Relaxed structures from a DFT study of the aqueous equilibrium [Hg(NH3)(H2O)5]²⁺ + NH3 ⇌ [Hg(NH3)2(H2O)2]²⁺ + 3 H2O

They can include metastable forms and fragments. Learned potentials proposed many of the starting structures.

A dissolved species (10 H, 1 Hg, 2 N and 2 O atoms, charge +2, singlet), relaxed in B3LYP-D4 in a continuum of water:
15
pbc="F F F"
Hg -0.419 0.603 0.156
N 1.098 1.759 1.052
H 1.297 2.604 0.504
H 0.832 2.05 1.999
H 1.965 1.214 1.118
N -2.113 -0.307 -0.7
H -2.847 -0.455 0.002
H -1.865 -1.221 -1.096
H -2.506 0.269 -1.452
O 0.23 -1.469 1.63
O 1.297 -0.293 -1.617
H 1.084 -1.813 1.321
H 1.386 0.347 -2.34
H 0.957 -1.096 -2.044
H -0.395 -2.193 1.467

A dissolved species (8 H, 1 Hg, 2 N and 1 O atoms, charge +2, singlet), relaxed in B3LYP-D4 in a continuum of water:
12
pbc="F F F"
Hg 0.545 0.3 -0.195
N 1.705 -1.437 -0.226
H 1.753 -1.851 0.712
H 2.663 -1.244 -0.541
H 1.293 -2.132 -0.86
N -0.474 2.123 -0.225
H -0.786 2.374 0.721
H -1.303 2.062 -0.827
H 0.123 2.88 -0.576
O -1.471 -1.037 0.815
H -1.86 -1.602 0.129
H -2.189 -0.436 1.073

A dissolved species (6 H, 1 Hg and 2 N atoms, charge +2, singlet), relaxed in B3LYP-D4 in a continuum of water:
9
pbc="F F F"
Hg -0.001 -0.001 0
N 0.84 0.033 -1.893
H 0.53 -0.778 -2.445
H 1.866 0.009 -1.835
H 0.567 0.887 -2.397
N -0.84 -0.033 1.893
H -0.117 0.096 2.612
H -1.309 -0.931 2.068
H -1.534 0.718 1.996

A dissolved species (12 H, 1 Hg, 2 N and 3 O atoms, charge +2, singlet), relaxed in B3LYP-D4 in a continuum of water:
18
pbc="F F F"
Hg 0.03 -0.174 0.007
N -1.207 1.503 -0.375
H -1.743 1.759 0.46
H -0.647 2.315 -0.654
H -1.872 1.303 -1.129
N 1.238 -1.874 0.367
H 1.936 -1.679 1.092
H 0.67 -2.669 0.678
H 1.737 -2.155 -0.485
O 1.307 1.161 1.953
O -2.175 -1.63 0.653
O 1.237 0.125 -2.392
H 0.653 1.667 2.461
H 1.86 1.84 1.533
H -2.672 -1.135 1.323
H -2.762 -1.642 -0.119
H 0.575 0.396 -3.048
H 1.833 0.889 -2.325

A dissolved species (14 H, 1 Hg, 2 N and 4 O atoms, charge +2, singlet), relaxed in B3LYP-D4 in a continuum of water:
21
pbc="F F F"
Hg -0.178 0.066 0.067
N -0.342 1.907 1.122
H 0.549 2.413 1.108
H -0.6 1.751 2.101
H -1.054 2.512 0.701
N -0.066 -1.781 -0.982
H -0.134 -2.577 -0.34
H -0.822 -1.863 -1.668
H 0.825 -1.857 -1.484
O 2.457 0.657 -0.422
O 0.996 -0.954 2.322
O -0.455 1.487 -2.254
O -2.826 -0.348 0.661
H 2.565 0.789 -1.377
H 2.977 -0.139 -0.229
H 0.911 -1.921 2.327
H 1.948 -0.798 2.223
H 0.371 1.375 -2.75
H -1.127 1.06 -2.809
H -3.15 -1.082 0.116
H -2.844 -0.697 1.567

A dissolved species with 12 outer waters (36 H, 1 Hg, 2 N and 15 O atoms, charge +2, singlet), relaxed in B3LYP-D4 in a continuum of water:
54
pbc="F F F"
Hg -1.005 -0.782 -1.384
N -2.391 0.642 -2.093
H -2.997 0.964 -1.333
H -1.861 1.451 -2.465
H -2.987 0.269 -2.838
N 0.301 -2.323 -0.829
H 1.176 -1.908 -0.492
H -0.111 -2.873 -0.058
H 0.506 -2.945 -1.636
O -0.162 1.009 0.311
O -2.656 -1.137 0.978
O 0.888 0.189 -3.128
H -0.757 1.166 1.084
H 0.183 1.868 -0.014
H -2.419 -0.382 1.574
H -3.624 -1.162 0.95
H 0.455 1.061 -3.266
H 1.667 0.37 -2.553
O 2.913 0.808 -1.343
H 3.857 0.797 -1.56
H 2.812 0.281 -0.517
O -1.734 0.921 2.502
H -2.294 1.637 2.883
H -1.085 0.66 3.198
O 0.273 0.11 4.199
H 0.197 0.172 5.163
H 1.066 0.652 3.951
O -3.308 2.918 3.574
H -4.257 2.774 3.434
H -3.136 3.794 3.192
O 1.257 2.998 -0.972
H 1.667 3.8 -0.614
H 1.987 2.347 -1.106
O -1.105 -3.281 1.54
H -1.783 -2.571 1.409
H -1.574 -4.048 1.9
O 1.118 -2.183 2.791
H 0.319 -2.601 2.394
H 0.769 -1.481 3.382
O 2.482 1.376 3.201
H 2.447 0.839 2.371
H 2.328 2.29 2.917
O -0.473 2.612 -3.049
H 0.128 2.937 -2.337
H -0.488 3.302 -3.728
O 0.732 -1.823 -4.922
H 1.458 -1.775 -5.562
H 0.853 -1.042 -4.325
O 2.084 -0.294 1.037
H 1.223 0.144 0.808
H 1.822 -1.068 1.595
O 0.774 -3.926 -3.17
H 0.814 -3.212 -3.856
H 1.648 -4.343 -3.189

A dissolved species with 12 outer waters (34 H, 1 Hg, 2 N and 14 O atoms, charge +2, singlet), relaxed in B3LYP-D4 in a continuum of water:
51
pbc="F F F"
Hg -1.554 0.916 -0.551
N -0.116 2.368 -0.122
H 0.129 2.929 -0.952
H -0.479 2.961 0.644
H 0.736 1.886 0.202
N -3.176 -0.362 -0.881
H -3.694 -0.484 0.013
H -2.823 -1.274 -1.221
H -3.816 0.023 -1.582
O -0.358 -0.516 1.46
O -0.017 -0.473 -2.239
H 0.541 -0.142 1.333
H 0.013 0.091 -3.052
H -0.623 -1.226 -2.406
H -0.305 -1.443 1.122
O -2.192 0.804 2.924
H -2.115 0.626 3.874
H -1.483 0.264 2.491
O 2.141 0.593 0.677
H 2.265 -0.222 0.133
H 2.793 0.54 1.417
O -1.705 -2.649 -1.856
H -1.915 -3.458 -2.344
H -1.129 -2.921 -1.097
O -4.402 -0.377 1.724
H -3.654 0.029 2.224
H -4.535 -1.246 2.133
O 1.134 3.277 -2.618
H 1.968 2.952 -2.191
H 1.342 4.154 -2.973
O -1.495 3.415 2.216
H -0.966 3.799 2.931
H -1.744 2.517 2.537
O 0.449 -5.298 1.64
H 0.461 -5.177 2.603
H -0.236 -5.969 1.49
O 2.066 -1.586 -0.967
H 2.791 -1.884 -1.535
H 1.393 -1.167 -1.566
O 0.113 1.338 -4.255
H 0.519 2.08 -3.74
H 0.746 1.144 -4.962
O 3.276 2.203 -1.32
H 2.908 1.684 -0.565
H 3.877 2.846 -0.917
O -0.016 -2.959 0.25
H 0.154 -3.792 0.75
H 0.841 -2.685 -0.147
O 3.973 0.455 2.732
H 3.597 0.092 3.549
H 4.322 1.323 2.991

A dissolved species with 12 outer waters (38 H, 1 Hg, 2 N and 16 O atoms, charge +2, singlet), relaxed in B3LYP-D4 in a continuum of water:
57
pbc="F F F"
Hg -0.13 0.143 -1.313
N -1.366 1.815 -1.642
H -1.766 2.173 -0.756
H -0.816 2.565 -2.094
H -2.139 1.565 -2.264
N 0.946 -1.647 -1.037
H 1.592 -1.513 -0.24
H 0.326 -2.451 -0.834
H 1.501 -1.871 -1.866
O 1.634 1.56 0.159
O -2.541 -1.276 -2.612
O 1.637 1.052 -3.257
H 1.183 2.382 0.473
H 2.368 1.817 -0.436
H -2.649 -1.49 -1.653
H -3.143 -0.534 -2.769
H 1.266 1.959 -3.277
H 2.452 1.143 -2.715
O -0.96 -0.264 1.363
H -0.387 -0.806 1.95
H -1.626 0.173 1.936
O 3.816 1.495 -1.56
H 4.326 0.757 -1.153
H 4.475 2.142 -1.855
O -0.761 -3.939 -0.304
H -0.867 -4.738 -0.842
H -0.382 -4.237 0.564
O 0.206 3.724 0.997
H 0.414 4.02 1.895
H -0.742 3.447 1.028
O 5.044 -0.657 -0.288
H 5.885 -0.48 0.163
H 5.221 -1.425 -0.855
O -2.642 -1.974 0.057
H -2.108 -2.797 -0.043
H -2.02 -1.352 0.515
O -3.167 0.888 2.572
H -3.305 1.04 3.519
H -3.808 0.179 2.304
O 0.825 -1.878 2.772
H 0.982 -1.674 3.707
H 1.612 -1.528 2.283
O -4.699 -1.189 1.696
H -5.46 -0.946 1.148
H -4.047 -1.591 1.072
O -2.406 2.871 0.859
H -2.745 2.199 1.5
H -3.092 3.553 0.801
O 0.254 -4.48 2.152
H 1.074 -4.996 2.16
H 0.519 -3.566 2.424
O 2.667 -0.737 1.19
H 3.553 -0.786 0.772
H 2.31 0.15 0.944
O 0.475 3.626 -3.028
H 0.217 4.146 -3.805
H 0.994 4.236 -2.48
